Relaxed surfaces of Ti3V2N3 (I4/mmm)

Miller indices refer to the conventional cell with roughly a = 3.0 Å, c = 18.5 Å. A slab's termination, or an adsorbate's site, needn't be the most stable one. Unless it was free, the lattice is the bulk crystal's, which may come from another functional.

A (001) slab (3 N, 3 Ti and 2 V atoms), relaxed in r2SCAN with the first 4 atoms held:
8
Lattice="3.0152 0 0 0 3.0152 0 0 0 21.9104" pbc="T T F"
N 0 0 6.07
Ti 1.508 1.508 6.264
V 0 0 8.088
V 1.508 1.508 9.254
Ti 0 0 11.146
N 1.508 1.508 11.245
Ti 1.508 1.508 13.184
N 0 0 13.33

A (001) slab with F added as an adsorbate (1 F, 12 N, 12 Ti and 8 V atoms), relaxed in r2SCAN with the first 16 atoms held:
33
Lattice="6.0304 0 0 0 6.0304 0 0 0 21.9104" pbc="T T F"
N 0 0 6.07
N 3.015 0 6.07
N 0 3.015 6.07
N 3.015 3.015 6.07
Ti 1.508 1.508 6.264
Ti 4.523 1.508 6.264
Ti 1.508 4.523 6.264
Ti 4.523 4.523 6.264
V 0 0 8.088
V 3.015 0 8.088
V 0 3.015 8.088
V 3.015 3.015 8.088
V 1.508 1.508 9.254
V 4.523 1.508 9.254
V 1.508 4.523 9.254
V 4.523 4.523 9.254
Ti 0.015 0.015 11.153
Ti 2.998 0.015 11.153
Ti 0.015 2.998 11.153
Ti 2.998 2.998 11.153
N 4.522 4.522 11.247
N 1.507 1.507 11.28
N 4.522 1.507 11.25
N 1.507 4.522 11.25
Ti 4.521 1.507 13.193
Ti 1.507 4.521 13.193
Ti 4.522 4.522 13.172
N 3.027 3.027 13.285
N 6.016 3.027 13.285
N 3.027 6.016 13.285
N 6.016 6.016 13.286
Ti 1.506 1.506 13.445
F 1.507 1.507 15.263

A (001) slab with F added as an adsorbate (1 F, 12 N, 12 Ti and 8 V atoms), relaxed in r2SCAN with the first 16 atoms held:
33
Lattice="6.0304 0 0 0 6.0304 0 0 0 21.9104" pbc="T T F"
N 0 0 6.079
N 3.015 0 6.079
N 0 3.015 6.079
N 3.015 3.015 6.079
Ti 1.508 1.508 6.227
Ti 4.523 1.508 6.227
Ti 1.508 4.523 6.227
Ti 4.523 4.523 6.227
N 1.508 1.508 8.168
N 4.523 1.508 8.168
N 1.508 4.523 8.168
N 4.523 4.523 8.168
Ti 0 0 8.261
Ti 3.015 0 8.261
Ti 0 3.015 8.261
Ti 3.015 3.015 8.261
V 4.523 1.508 10.126
V 1.508 1.508 10.163
V 1.508 4.523 10.172
V 4.523 4.523 10.163
V 3.032 0.017 11.344
V 6.014 0.017 11.344
V 3.032 2.999 11.344
V 6.014 2.999 11.344
Ti 1.508 1.508 13.157
Ti 1.508 4.523 13.172
Ti 4.523 4.523 13.157
N 0.001 3.016 13.323
N 3.014 3.016 13.323
N 0.001 6.029 13.323
N 3.014 6.029 13.323
Ti 4.523 1.508 13.603
F 4.523 1.508 15.403
